Relaxed structures: amorphous SiO2/HfO2 with an oxide layer of 75% Ba and 25% In

Each slab has the added oxide between SiO2 below and HfO2 above. Learned potentials melted, quenched and relaxed it. DFT then relaxed only its middle, for up to 12 steps.

A slab (Ba6Hf24In2O105Si24), relaxed in r2SCAN:
161
Lattice="10.5 0 0 0 10.5 0 0 0 30" pbc="T T F"
O 6.726 3.791 5.383
O 4.233 2.712 5.453
O 1.91 1.123 5.843
O 9.252 4.657 5.88
O 4.84 5.424 6.047
Si 5.255 3.833 6.069
O 0.233 6.815 6.197
O 0.331 9.541 6.218
Si 3.357 1.663 6.37
Si 7.985 3.82 6.411
O 4.16 0.255 6.597
O 8.288 2.269 6.73
O 8.543 8.26 6.672
Si 10.364 5.351 6.835
Si 10.164 8.204 6.832
Si 1.011 0.326 6.944
O 1.026 4.237 6.978
O 6.202 9.382 7.071
O 4.175 7.852 7.203
Si 4.406 6.244 7.413
Si 4.647 9.438 7.45
O 10.489 1.35 7.65
O 2.946 2.609 7.651
O 5.408 3.419 7.665
Si 7.622 9.087 7.725
O 7.623 4.59 7.801
O 3.037 5.492 7.804
Si 8.918 1.454 7.968
Si 2.288 4.052 7.979
O 8.337 10.475 8.062
O 1.908 10.267 8.168
O 9.9 5.67 8.367
O 10.433 8.205 8.446
O 5.475 5.844 8.621
Si 6.268 4.406 8.655
O 4.267 9.809 8.992
O 7.386 8.302 9.11
O 8.599 2.178 9.366
Si 10.288 6.881 9.373
O 1.758 3.882 9.492
Si 2.723 9.972 9.55
O 6.522 3.66 10.08
O 1.156 6.382 10.078
O 2.462 8.591 10.376
O 9.223 7.228 10.54
Si 7.974 3.016 10.582
Si 8.012 8.312 10.602
O 2.403 0.625 10.697
Si 1.667 4.968 10.687
O 8.57 9.79 10.951
O 8.763 4.236 11.227
O 3.197 4.967 11.26
O 7.8 1.777 11.609
O 6.891 7.925 11.655
O 0.717 4.558 11.885
Si 8.81 0.516 11.964
O 10.434 0.736 11.974
Si 2.807 8.413 11.974
Si 1.565 0.547 12.175
O 4.387 8.725 12.164
Ba 4.537 2.306 12.342
O 5.109 6.263 12.529
Si 9.732 4.445 12.564
Si 3.593 5.67 12.687
O 2.572 6.981 12.729
Si 5.661 7.823 12.691
O 1.838 9.497 12.709
O 2.189 1.546 13.232
O 8.271 0.221 13.465
O 5.555 0.336 13.492
O 9.705 3.204 13.525
O 9.357 5.753 13.465
O 3.653 4.629 13.889
Si 6.854 0.904 14.178
O 6.09 7.958 14.207
O 6.669 2.547 14.268
Ba 10.127 1.468 15.12
Ba 5.812 5.49 15.209
In 9.98 5.142 15.352
O 7.387 0.565 15.72
Ba 7.939 8.564 15.955
Ba 3.248 8.994 16.023
Ba 3.003 2.462 16.07
O 0.8 3.809 16.236
O 10.142 7.016 16.298
In 7.104 2.548 16.388
O 8.759 3.722 16.435
O 1.246 0.206 16.614
O 4.662 0.39 16.853
O 5.307 3.531 16.896
O 5.101 7.263 16.887
Hf 10.306 3.685 18.046
O 9.55 1.695 18.116
O 9.179 5.491 18.24
O 9.549 9.096 18.208
Hf 10.474 7.157 18.29
O 1.61 8.621 18.34
Hf 0.461 0.17 18.406
O 6.907 1.944 18.431
O 1.509 2.211 18.417
O 1.201 5.443 18.437
O 6.883 8.978 18.381
Hf 5.606 0.214 18.52
O 6.401 5.446 18.691
Hf 5.504 7.374 18.782
Hf 5.517 3.559 18.912
O 4.417 9.235 19.197
O 4.503 1.676 19.424
O 3.686 4.02 19.437
O 3.788 6.88 19.704
O 9.226 3.642 19.918
Hf 8.068 5.457 19.945
Hf 8.315 1.827 19.999
Hf 2.653 2.155 20.003
Hf 2.371 5.441 20.022
O 9.242 7.224 19.994
Hf 2.683 8.706 20.003
Hf 8.253 9.025 19.974
O 1.822 0.174 20.193
O 9.47 0.184 20.229
O 6.855 0.2 20.435
O 6.755 3.641 20.52
O 1.384 7.198 20.545
O 6.775 7.273 20.489
O 1.45 3.697 20.601
O 2.701 1.951 22.144
O 7.951 1.953 22.143
O 2.699 5.441 22.145
O 7.95 5.444 22.145
O 2.697 8.942 22.142
O 7.947 8.947 22.14
O 0.172 1.945 22.338
O 5.423 1.944 22.344
O 0.171 5.444 22.341
O 5.421 5.441 22.345
O 0.17 8.945 22.332
O 5.419 8.939 22.338
Hf 1.285 0.195 22.624
Hf 6.532 0.191 22.626
Hf 1.288 3.694 22.628
Hf 6.538 3.693 22.632
Hf 1.284 7.194 22.625
Hf 6.533 7.191 22.628
Hf 3.949 1.941 23.731
Hf 9.199 1.943 23.728
Hf 3.947 5.439 23.733
Hf 9.199 5.444 23.731
Hf 3.946 8.938 23.729
Hf 9.198 8.944 23.724
O 2.651 0.195 24.098
O 7.902 0.197 24.097
O 10.343 0.191 24.149
O 2.654 3.694 24.106
O 7.905 3.697 24.107
O 2.65 7.191 24.101
O 7.903 7.198 24.099
O 10.343 7.197 24.15
O 5.091 0.186 24.151
O 5.097 3.689 24.157
O 10.346 3.692 24.151
O 5.092 7.191 24.156

A slab (Ba6Hf24In2O105Si24), relaxed in r2SCAN:
161
Lattice="10.5 0 0 0 10.5 0 0 0 30" pbc="T T F"
O 2.177 1.953 5.137
O 4.917 3.121 5.399
O 10.025 1.533 5.555
O 7.594 2.522 5.651
O 1.139 9.95 5.657
O 7.888 10.375 5.784
Si 1.027 1.058 5.915
Si 3.613 2.255 5.91
O 4.228 0.771 6.084
Si 8.544 1.323 6.2
Si 6.32 3.353 6.236
O 6.665 4.953 6.244
O 7.317 7.693 6.181
O 0.892 7.412 6.396
O 9.104 5.886 6.517
O 3.289 8.769 6.535
O 0.946 4.78 6.738
Si 1.653 8.799 6.704
Si 7.544 6.204 6.824
Si 7.343 9.203 6.784
Si 0.102 6.146 7.045
Si 4.272 9.977 7.054
O 3.107 3.1 7.21
O 5.803 9.532 7.176
O 1.308 1.248 7.521
O 6.145 2.661 7.714
Si 2.081 4.221 7.745
O 8.712 1.345 7.844
O 3.034 5.487 8.101
O 8.376 9.32 8.064
O 1.35 9.315 8.246
O 3.615 0.023 8.439
O 7.179 6.339 8.403
Si 2.012 0.276 8.632
O 10.498 6.438 8.625
Si 8.544 0.18 8.968
O 1.308 3.643 9.09
Si 6.539 2.176 9.222
O 7.042 0.595 9.492
O 7.751 2.995 9.942
Si 7.084 6.571 10.038
O 9.624 0.167 10.124
O 1.777 0.806 10.094
O 5.16 2.26 10.053
Si 9.976 6.559 10.133
In 3.274 5.365 10.174
O 9.848 4.949 10.402
O 8.527 7.216 10.356
Si 0.549 3.864 10.537
O 6.001 7.57 10.736
O 6.869 5.189 10.83
Si 0.392 0.818 10.909
O 0.4 7.585 10.991
O 0.147 2.393 11.177
Si 7.617 3.823 11.38
O 1.629 4.664 11.412
O 3.577 6.847 11.465
Si 4.933 2.659 11.639
O 4.033 3.993 11.599
Si 4.895 7.56 12.032
O 0.68 10.198 12.04
O 6.438 2.991 12.187
Ba 6.675 10.45 12.23
Si 0.264 8.572 12.291
O 8.741 3.976 12.454
O 4.68 9.057 12.514
O 4.454 1.467 12.55
O 9.309 8.705 12.933
In 2.583 4.19 13.258
O 1.458 8.084 13.268
O 5.473 6.748 13.391
Ba 2.762 0.019 13.798
O 1.305 5.534 14.261
O 2.336 2.497 14.375
Ba 7.8 5.252 14.409
O 4.211 4.74 14.507
Si 1.678 7.054 14.559
O 7.259 10.241 14.672
Si 4.633 6.26 14.76
O 3.304 7.244 14.898
Hf 8.953 9.389 14.886
O 0.227 10.497 15.108
O 8.406 7.503 15.39
O 0.741 7.733 15.677
Ba 4.631 2.653 15.858
Ba 0.388 2.952 15.897
O 7.307 3.349 15.929
O 5.621 6.361 16.05
Ba 5.653 9.065 16.542
O 2.739 10.247 16.743
Hf 0.841 9.531 16.794
O 9.259 9.361 16.898
O 9.428 5.272 17.106
Hf 9.273 7.231 17.164
O 2.53 2.367 17.547
Si 7.494 3.012 17.481
O 6.336 1.877 17.771
O 9.042 2.489 17.849
O 4.342 4.614 18.088
O 0.5 7.867 18.134
O 1.104 4.79 18.328
Hf 5.842 5.892 18.259
O 7.588 7.389 18.322
O 4.594 7.497 18.295
O 0.674 0.279 18.416
O 7.334 4.374 18.422
O 4.606 10.296 18.576
Hf 2.788 0.623 18.665
Hf 2.721 3.834 18.867
Hf 9.787 4.4 18.971
O 7.722 10.213 19.047
Hf 9.446 0.862 19.426
Hf 6.079 0.824 19.518
O 0.45 2.666 19.629
O 4.025 2.157 19.671
O 2.452 9.307 19.885
O 7.772 2.055 19.962
O 9.72 6.244 20.132
Hf 0.832 7.992 20.065
Hf 4.173 8.146 20.073
Hf 7.709 8.374 20.112
O 5.905 6.436 20.254
O 2.499 6.686 20.338
O 9.614 9.164 20.288
O 5.922 9.209 20.501
O 2.497 3.996 20.994
O 5.921 3.889 21.248
O 9.391 3.927 21.162
O 9.674 1.278 21.421
O 5.839 1.398 21.477
O 2.366 1.489 21.494
Hf 0.739 2.863 21.648
Hf 4.183 2.856 21.664
Hf 7.633 2.956 21.719
O 0.692 7.337 22.041
O 4.194 7.336 22.035
O 7.706 7.333 22.04
Hf 2.463 5.802 22.238
Hf 5.968 5.8 22.237
Hf 9.463 5.799 22.239
O 0.712 4.814 22.736
O 4.213 4.816 22.735
O 7.712 4.81 22.745
O 0.696 9.907 22.717
O 4.202 9.909 22.706
O 7.696 9.903 22.72
Hf 2.444 0.508 23.255
Hf 5.945 0.507 23.266
Hf 9.442 0.506 23.265
O 0.702 1.844 23.42
O 4.201 1.843 23.422
O 7.703 1.84 23.438
Hf 0.699 8.239 23.846
Hf 4.2 8.244 23.841
Hf 7.702 8.236 23.848
O 2.453 6.989 23.978
O 5.953 6.991 23.975
O 9.453 6.985 23.984
O 2.455 9.43 24.558
O 5.942 9.429 24.566
O 9.449 9.426 24.566

A slab (Ba6Hf24In2O105Si24), relaxed in r2SCAN:
161
Lattice="10.5 0 0 0 10.5 0 0 0 29" pbc="T T F"
O 7.251 0.693 5.05
O 4.544 0.043 5.133
O 0.292 7.362 5.08
O 1.915 9.595 5.205
O 9.718 9.804 5.165
O 3.735 7.748 5.275
O 5.562 2.706 5.523
O 0.119 4.393 5.498
Si 0.486 8.895 5.65
Si 5.759 1.071 5.687
Si 3.477 9.357 5.655
Si 8.717 0.44 5.781
O 9.642 1.796 5.78
O 4.323 5.068 5.78
Si 0.344 5.976 5.977
Si 3.5 6.407 6.237
Si 5.507 4.121 6.395
Si 10.071 3.192 6.492
O 6.832 5.11 6.527
O 1.92 6.02 6.454
O 9.479 6.137 6.906
O 5.866 0.78 7.283
O 8.721 3.647 7.257
O 0.529 8.757 7.284
O 3.595 9.379 7.284
O 8.28 10.356 7.253
Si 8.234 5.179 7.394
O 0.654 3.058 7.708
O 4.152 6.838 7.664
O 6.113 8.684 7.669
O 5.189 3.599 7.903
Si 6.819 10.139 7.936
Si 4.563 8.34 8.088
O 0.574 0.648 8.28
Si 0.458 9.596 8.656
O 8.051 5.747 8.865
Si 0.723 2.103 9.032
Si 5.677 3.339 9.416
O 9.604 9.31 9.523
O 6.802 10.263 9.54
O 6.891 2.301 9.557
O 1.638 9.064 9.64
O 4.282 8.378 9.673
O 2.118 2.032 9.831
O 10.134 2.671 10.07
O 6.05 4.747 10.074
O 4.152 0.425 10.296
O 4.33 3.073 10.264
Si 7.483 5.445 10.34
Ba 2.872 5.727 10.313
Si 7.041 1.015 10.591
Si 3.431 1.812 10.781
Si 4.293 9.445 10.939
O 7.038 6.821 11.016
O 8.583 0.701 11.099
O 8.473 4.477 11.142
Si 9.352 9.784 11.062
Si 1.523 8.901 11.283
Si 9.91 3.67 11.391
O 0.595 4.779 11.359
O 1.298 7.373 11.613
O 0.358 9.976 11.726
O 6.158 1.227 11.862
O 8.6 8.671 11.909
O 5.465 8.825 11.854
O 2.958 9.36 11.863
Si 5.918 7.253 12.123
O 4.687 6.226 12.176
O 3.225 2.094 12.336
O 9.813 2.903 12.786
In 4.306 3.964 13.023
In 0.795 5.976 13.112
Si 8.394 8.018 13.39
O 6.814 7.426 13.491
O 2.501 4.683 13.563
O 9.298 6.698 13.591
Ba 7.659 1.749 13.871
Ba 1.138 1.285 13.995
O 5.974 3.875 14.054
O 8.494 9.239 14.423
O 1.641 9.431 14.746
O 1.293 6.717 14.947
Ba 7.629 5.409 15.307
Si 1.239 8.191 15.661
O 9.693 0.782 15.844
Ba 4.688 9.215 15.79
O 6.746 0.418 16.092
Ba 2.861 4.971 16.135
O 8.066 3.026 16.367
Hf 8.368 9.707 16.406
O 1.443 2.652 16.47
O 6.972 8.095 16.532
O 10.261 8.228 16.474
O 2.449 8.044 16.78
O 4.626 2.785 16.998
Hf 10.087 2.05 17.328
Hf 6.596 2.169 17.356
O 4.278 0.341 17.851
Hf 2.915 1.974 17.876
O 4.671 7.001 17.926
O 1.164 5.95 18.026
O 8.262 5.99 17.953
O 1.066 0.836 18.141
O 8.339 0.876 18.072
Hf 9.993 7.181 18.27
Hf 6.58 7.332 18.429
O 8.592 8.703 18.511
Hf 2.795 7.367 18.694
O 6.992 3.354 18.905
O 2.513 3.529 18.941
O 9.974 3.588 18.904
O 0.831 8.368 19.141
O 6.246 9.002 19.44
Hf 8.16 4.707 19.629
Hf 1.148 4.706 19.689
Hf 4.691 10.301 19.719
Hf 8.057 10.265 19.73
O 3.171 8.96 19.762
Hf 1.295 10.184 19.762
O 2.942 0.988 20.092
O 9.919 6.037 20.105
O 6.747 6.14 20.075
O 9.93 0.456 20.228
O 6.409 0.904 20.159
O 2.663 6.064 20.174
O 1.179 4.857 21.828
O 4.679 4.855 21.826
O 8.176 4.857 21.829
O 1.18 10.107 21.826
O 4.677 10.104 21.827
O 8.176 10.107 21.824
O 1.179 2.134 22.021
O 4.678 2.131 22.022
O 8.177 2.133 22.021
O 1.177 7.382 22.02
O 4.678 7.379 22.021
O 8.177 7.381 22.021
Hf 2.927 1.016 22.312
Hf 6.427 1.016 22.312
Hf 9.928 1.019 22.308
Hf 2.926 6.266 22.31
Hf 6.427 6.266 22.312
Hf 9.927 6.267 22.312
Hf 1.179 3.602 23.412
Hf 4.679 3.601 23.41
Hf 8.178 3.602 23.412
Hf 4.678 8.85 23.411
Hf 1.179 8.852 23.408
Hf 8.178 8.852 23.408
O 2.928 2.452 23.839
O 6.428 2.452 23.838
O 9.928 2.454 23.836
O 2.929 4.893 23.783
O 6.425 4.893 23.784
O 9.928 4.895 23.785
O 2.927 7.702 23.835
O 6.428 7.702 23.837
O 9.928 7.705 23.836
O 2.927 10.143 23.784
O 6.428 10.143 23.783
O 9.927 10.145 23.778

A slab (Ba6Hf24In2O105Si24), relaxed in r2SCAN:
161
Lattice="10.5 0 0 0 10.5 0 0 0 29" pbc="T T F"
O 6.674 5.241 5.037
O 9.338 4.465 5.177
O 5.724 2.921 5.281
O 8.583 6.984 5.266
O 5.652 0.36 5.41
O 3.814 4.537 5.492
O 0.122 8.522 5.508
O 7.84 9.416 5.504
O 0.932 2.723 5.553
Si 5.435 4.437 5.735
Si 8.158 5.497 5.666
O 5.369 8.294 5.657
O 1.144 0.239 5.751
O 3.397 1.702 5.844
O 3.029 6.829 5.873
Si 9.041 8.372 5.922
Si 5.002 1.686 6.027
Si 0.051 3.935 6.131
Si 6.322 9.556 6.07
Si 1.845 1.586 6.253
O 1.177 5.092 6.353
O 2.973 9.179 6.398
Si 1.333 9.261 6.355
Si 2.759 5.348 6.454
Si 4.019 7.942 6.488
O 5.596 4.886 7.297
O 8.157 5.403 7.294
O 9.838 3.473 7.526
O 8.956 8.503 7.544
O 5.412 1.902 7.572
O 6.14 9.698 7.688
O 1.737 1.59 7.873
O 4.577 7.365 7.925
O 0.969 8.95 7.912
O 3.217 5.222 8.037
Si 8.679 4.283 8.344
Si 4.744 5.787 8.35
O 9.903 0.354 8.606
Si 9.995 9.21 8.557
O 7.448 3.324 8.802
Si 6.222 2.276 8.917
Si 0.8 1.181 9.177
Si 6.486 9.833 9.331
O 6.802 0.908 9.544
O 9.037 5.106 9.647
O 5.062 2.925 9.811
O 0.475 2.629 9.948
O 4.879 5.536 9.928
O 10.16 8.456 9.975
O 7.734 8.976 9.964
Ba 2.178 7.493 10.102
O 1.52 0.195 10.165
O 5.227 9.389 10.241
O 2.701 4.084 10.364
Si 4.31 4.085 10.602
Si 1.254 3.642 10.966
Si 8.894 8.496 11.07
O 0.467 5.08 11.172
Si 9.344 5.392 11.207
O 8.885 6.913 11.487
O 3.158 8.914 11.695
Si 4.544 9.723 11.719
O 4.461 0.831 11.918
O 4.642 3.982 12.134
O 8.656 4.478 12.315
O 1.415 2.887 12.392
O 9.173 9.357 12.351
Ba 1.282 0.099 12.626
O 5.383 9.183 13.05
O 6.537 5.89 13.191
Hf 5.06 2.089 13.371
O 6.73 3.17 13.477
Si 7.483 4.6 13.497
O 2.442 5.101 13.462
In 4.475 5.585 13.564
Si 2.026 3.586 13.812
O 3.358 2.688 14.2
Si 4.434 9.049 14.437
O 3.061 9.861 14.387
O 4.243 7.416 14.527
O 5.596 0.913 14.776
Ba 7.714 8.129 14.753
O 1.02 3.304 15.014
O 8.141 4.823 14.973
O 4.82 5.059 15.525
O 5.217 9.132 15.901
Ba 9.515 3.039 16.548
In 6.588 4.571 16.476
O 2.494 6.709 16.545
Hf 4.581 6.973 16.616
O 7.996 10.378 16.63
Hf 6.164 0.758 16.705
O 6.911 2.548 16.718
Ba 2.349 0.016 16.77
O 6.726 6.787 16.788
Ba 2.966 3.751 16.957
O 9.63 8.013 17.115
O 4.314 1.5 17.475
Hf 0.876 6.993 17.567
O 10.491 0.861 17.7
O 9.974 5.46 17.806
O 4.628 5.382 17.974
Hf 9.223 9.769 18.088
O 4.302 8.189 18.312
O 1.45 8.727 18.422
O 7.262 4.709 18.529
Hf 8.165 6.617 18.494
O 1.086 3.342 18.647
O 6.002 0.098 18.797
O 7.747 8.637 18.88
O 2.371 1.002 19.317
O 1.625 6.309 19.329
Hf 4.365 1.236 19.455
Hf 0.466 1.511 19.61
Hf 5.866 8.656 19.642
Hf 0.173 4.795 19.694
Hf 5.554 5.014 19.65
O 6.594 6.752 19.812
Hf 2.793 8.036 19.773
O 4.543 3.164 20.045
O 9.678 10.397 19.994
O 9.38 6.399 20.119
O 9.664 3.081 20.209
O 4.128 6.621 20.276
O 4.086 9.762 20.252
O 0.367 1.339 21.817
O 5.616 1.33 21.812
O 0.361 4.848 21.814
O 5.61 4.834 21.807
O 5.617 8.329 21.815
O 0.369 8.353 21.824
O 3.086 1.337 22.009
O 8.336 1.338 22.012
O 3.081 4.837 22
O 8.333 4.843 22.007
O 3.087 8.339 22.012
O 8.339 8.342 22.019
Hf 4.197 3.088 22.289
Hf 9.446 3.092 22.294
Hf 4.201 6.586 22.29
Hf 9.451 6.592 22.303
Hf 4.202 10.087 22.296
Hf 9.455 10.092 22.308
Hf 1.613 1.341 23.401
Hf 6.862 1.335 23.4
Hf 1.613 4.84 23.397
Hf 6.859 4.836 23.395
Hf 1.619 8.342 23.407
Hf 6.864 8.334 23.403
O 0.313 3.099 23.767
O 2.756 3.091 23.819
O 5.562 3.087 23.766
O 8.004 3.088 23.819
O 0.32 6.596 23.777
O 2.763 6.586 23.818
O 5.566 6.579 23.769
O 8.009 6.585 23.828
O 0.319 10.1 23.788
O 2.762 10.092 23.824
O 5.567 10.083 23.773
O 8.008 10.088 23.83

A slab (Ba6Hf24In2O105Si24), relaxed in r2SCAN:
161
Lattice="10.5 0 0 0 10.5 0 0 0 30" pbc="T T F"
O 9.456 5.36 5.465
O 6.75 5.894 5.487
O 4.896 7.964 5.461
O 4.37 0.25 5.762
O 1.628 4.806 5.848
O 0.571 7.324 5.762
O 4.18 5.397 5.919
O 2.514 9.02 5.863
Si 5.356 6.507 6.08
O 6.089 2.103 6.228
O 3.513 2.834 6.207
Si 0.357 5.767 6.201
Si 4.083 9.208 6.186
O 0.042 10.028 6.216
Si 8.049 5.33 6.292
Si 1.043 8.726 6.422
Si 3.06 4.377 6.52
Si 4.574 1.642 6.58
O 7.927 3.803 6.801
O 8.487 1.21 6.997
Si 7.349 2.369 7.209
Si 9.803 0.37 7.42
O 8.207 6.273 7.613
O 5.62 6.753 7.663
O 0.142 5.611 7.822
O 4.476 9.098 7.766
O 1.114 8.47 8.014
O 0.369 1.413 8.124
O 2.906 4.525 8.144
O 4.504 1.344 8.184
O 9.441 9.755 8.548
Si 4.758 7.742 8.6
O 6.78 2.412 8.745
Si 9.351 6.058 8.727
O 3.315 7.041 8.767
Si 0.017 8.71 9.172
Si 5.479 1.698 9.401
Si 3.049 5.561 9.411
Si 0.394 2.009 9.644
O 9.676 7.384 9.578
O 8.736 4.917 9.684
O 5.486 8.009 10.015
O 0.453 3.49 10.082
O 4.462 5.224 10.245
O 6.097 0.485 10.287
O 9.482 1.308 10.267
O 1.814 5.789 10.445
O 1.6 1.163 10.453
O 4.548 2.518 10.46
O 0.859 9.114 10.481
Si 8.609 4.683 11.258
O 7.021 5.163 11.532
Si 4.955 8.172 11.536
O 3.381 8.535 11.492
Si 5.387 5.254 11.583
Si 1.786 8.733 11.742
Si 9.13 1.678 11.765
Si 6.36 0.334 11.876
Si 1.045 5.782 11.908
Si 1.571 1.123 12.043
O 8.583 3.2 11.97
O 9.829 5.556 11.962
Si 4.332 2.525 12.06
O 5.87 9.328 12.228
O 7.919 0.672 12.297
O 5.112 6.72 12.3
O 1.122 7.409 12.396
O 0.063 1.562 12.639
O 2.852 2.03 12.605
O 4.811 4.023 12.555
O 5.431 1.452 12.654
O 1.765 10.108 12.661
O 1.734 4.881 12.985
Ba 8.8 7.433 14.024
Ba 0.387 3.638 14.646
O 6.487 8.152 14.688
O 7.268 5.258 14.991
Ba 6.635 2.434 15.208
Ba 5.023 6.157 15.247
O 5.244 0.357 15.542
O 10.255 5.83 15.531
Ba 2.815 0.167 15.664
O 0.733 9.219 15.825
O 7.943 0.268 15.992
Hf 6.352 9.399 16.144
O 1.24 2.149 16.578
In 8.526 5.437 16.559
In 9.611 9.925 16.704
O 4.815 3.319 16.837
O 8.353 8.052 16.779
O 4.565 8.318 16.763
O 8.428 3.368 16.972
Ba 1.144 7.216 17.323
O 3.405 6.194 18.322
O 6.518 9.238 18.348
O 3.097 1.002 18.371
O 9.814 0.957 18.372
O 9.388 6.107 18.386
Hf 1.234 2.105 18.47
Hf 4.554 2.535 18.518
O 6.43 6.557 18.526
O 6.469 1.602 18.612
Hf 8.361 2.468 18.671
Hf 4.574 7.865 18.678
Hf 8.128 7.852 18.783
O 10.023 8.844 18.795
O 2.723 8.768 18.99
O 2.592 3.481 19.055
O 10.311 3.386 19.239
O 4.943 4.042 19.817
O 7.92 4.024 19.864
Hf 6.429 0.001 20.013
Hf 3.085 5.2 19.962
Hf 9.805 5.131 20.058
Hf 6.412 5.339 20.115
Hf 3.118 10.343 20.071
Hf 9.775 10.314 20.111
O 4.851 9.23 20.244
O 1.188 0.795 20.381
O 1.175 5.957 20.383
O 8.052 9.221 20.352
O 4.683 1.226 20.539
O 8.268 1.226 20.529
O 4.674 6.499 20.59
O 8.203 6.5 20.592
O 2.948 5.24 22.203
O 6.441 5.237 22.205
O 9.941 5.239 22.201
O 2.951 10.489 22.202
O 6.441 10.487 22.205
O 9.941 10.489 22.201
O 2.943 2.514 22.396
O 6.44 2.512 22.402
O 9.94 2.513 22.394
O 2.945 7.764 22.397
O 6.443 7.763 22.399
O 9.943 7.764 22.393
Hf 1.192 1.4 22.685
Hf 4.691 1.397 22.69
Hf 8.19 1.397 22.688
Hf 1.193 6.65 22.685
Hf 4.694 6.647 22.689
Hf 8.191 6.649 22.687
Hf 2.943 3.983 23.785
Hf 6.441 3.983 23.788
Hf 9.942 3.984 23.783
Hf 2.946 9.234 23.786
Hf 6.444 9.233 23.788
Hf 9.944 9.234 23.784
O 1.194 0.026 24.154
O 4.693 0.024 24.164
O 8.193 0.026 24.16
O 1.19 2.836 24.209
O 4.689 2.833 24.215
O 8.193 2.835 24.212
O 1.191 5.276 24.155
O 4.692 5.274 24.162
O 8.191 5.276 24.159
O 1.193 8.086 24.21
O 4.694 8.083 24.215
O 8.195 8.085 24.211

A slab (Ba6Hf24In2O105Si24), relaxed in r2SCAN:
161
Lattice="10.5 0 0 0 10.5 0 0 0 29" pbc="T T F"
O 3.771 7.743 5.028
O 9.585 5.311 5.131
O 9.933 0.17 5.306
O 9.465 2.635 5.254
O 1.26 6.575 5.305
O 5.697 9.625 5.309
O 1.648 9.165 5.406
O 7.476 1.032 5.669
Si 2.315 7.725 5.724
O 9.752 8.157 5.684
O 6.062 6.858 5.799
Si 5.131 8.196 5.815
Si 10.224 6.617 5.87
Si 9.016 1.282 6.022
O 4.958 1.707 6.005
Si 0.182 9.459 6.022
Si 6.038 0.501 6.131
Si 9.757 3.975 6.06
O 5.662 4.224 6.373
O 0.708 3.971 6.777
Si 4.71 3.021 6.943
O 3.136 3.356 6.971
Si 5.891 5.716 6.973
O 8.655 4.036 7.248
O 2.402 7.455 7.334
O 9.818 6.382 7.441
O 4.741 8.423 7.386
O 9.345 1.273 7.643
O 0.458 9.829 7.598
O 6.136 0.165 7.691
Si 1.774 3.389 7.842
O 4.539 5.926 7.865
O 7.151 5.95 7.962
Si 8.667 5.42 8.082
Si 3.788 7.325 8.141
O 1.317 1.88 8.273
Si 0.189 0.711 8.431
O 5.104 2.772 8.488
O 1.947 4.457 9.045
Si 5.89 10.256 9.278
O 9.039 5.351 9.645
O 4.24 10.165 9.576
O 3.764 7.566 9.71
O 6.584 8.951 9.818
O 10.276 0.214 9.914
O 10.066 7.96 9.929
O 6.26 1.158 10.133
Si 5.338 2.548 10.106
O 1.874 9.178 10.122
Si 3.447 9.036 10.388
Si 0.326 9.263 10.51
Si 9.801 6.485 10.599
Si 1.989 4.754 10.676
O 6.233 3.673 10.826
Ba 6.192 6.564 10.82
O 3.913 2.304 10.896
O 0.758 5.846 10.982
O 1.421 3.304 11.231
Ba 8.583 2.555 11.314
O 3.304 5.194 11.42
O 1.904 0.811 11.8
Si 2.582 2.296 11.856
O 8.885 6.645 11.869
O 3.871 8.803 11.917
O 0.187 9.38 12.137
Si 0.706 0.331 12.823
O 10.048 1.411 12.968
O 5.388 7.04 13.342
O 2.805 2.714 13.384
Si 4.283 8.204 13.369
Ba 0.279 6.776 13.631
Ba 4.637 4.269 13.922
O 5.003 9.481 14.134
O 2.933 7.722 14.16
O 1.379 0.055 14.254
O 8.066 3.246 14.489
O 8.593 5.911 14.45
O 5.559 1.621 14.792
Si 5.016 0.171 15.265
Ba 1.061 2.455 15.335
Si 8.283 4.623 15.325
Ba 7.171 7.8 15.279
In 2.021 9.03 15.416
In 7.63 1.555 15.616
O 10.401 8.524 15.745
O 3.564 10.468 16.034
O 9.491 0.748 16.077
O 2.999 4.404 16.181
O 6.88 4.935 16.159
O 6.357 10.231 16.164
O 9.558 4.429 16.361
Hf 10.151 9.8 17.227
O 1.832 8.735 17.511
O 7.599 1.649 17.75
O 1.286 0.783 17.828
O 4.795 6.455 17.813
O 8.23 9.342 17.845
Hf 3.2 5.039 17.938
O 8.276 6.616 17.88
O 4.729 1.125 18.034
O 1.254 5.951 18.039
O 4.86 9.094 18.006
Hf 6.532 5.34 18.116
Hf 9.835 5.183 18.216
Hf 3.15 10.209 18.187
Hf 6.473 10.383 18.275
O 5.113 3.997 18.536
O 10.309 3.341 18.853
O 2.703 3.365 19.037
O 7.996 4.238 18.991
O 10.25 8.784 19.188
Hf 1.18 2.021 19.427
Hf 8.378 2.346 19.417
Hf 1.395 7.58 19.369
Hf 8.374 7.924 19.448
Hf 4.556 2.387 19.487
Hf 4.793 7.716 19.493
O 2.999 8.848 19.733
O 6.601 8.961 19.776
O 2.988 0.999 19.935
O 3.107 6.313 19.898
O 6.487 6.411 19.91
O 9.976 6.37 19.945
O 9.912 1.074 19.952
O 6.506 1.325 19.95
O 1.253 2.286 21.583
O 4.758 2.285 21.577
O 8.257 2.286 21.58
O 1.258 7.536 21.593
O 4.76 7.537 21.593
O 8.261 7.54 21.594
O 1.259 5.011 21.781
O 4.759 5.011 21.776
O 8.258 5.013 21.782
O 1.257 10.259 21.78
O 4.757 10.257 21.78
O 8.257 10.258 21.787
Hf 3.007 0.875 22.063
Hf 6.507 0.873 22.065
Hf 10.006 0.876 22.069
Hf 3.009 6.128 22.074
Hf 6.508 6.128 22.073
Hf 10.009 6.129 22.075
Hf 1.257 3.539 23.167
Hf 4.757 3.538 23.162
Hf 8.256 3.537 23.165
Hf 1.257 8.793 23.176
Hf 4.757 8.792 23.177
Hf 8.257 8.79 23.18
O 3.008 2.246 23.532
O 6.506 2.244 23.534
O 10.004 2.246 23.54
O 3.007 7.498 23.547
O 6.509 7.496 23.549
O 3.009 4.686 23.595
O 6.505 4.685 23.594
O 10.007 4.686 23.595
O 10.01 7.498 23.55
O 3.007 9.942 23.598
O 6.504 9.939 23.601
O 10.008 9.941 23.602
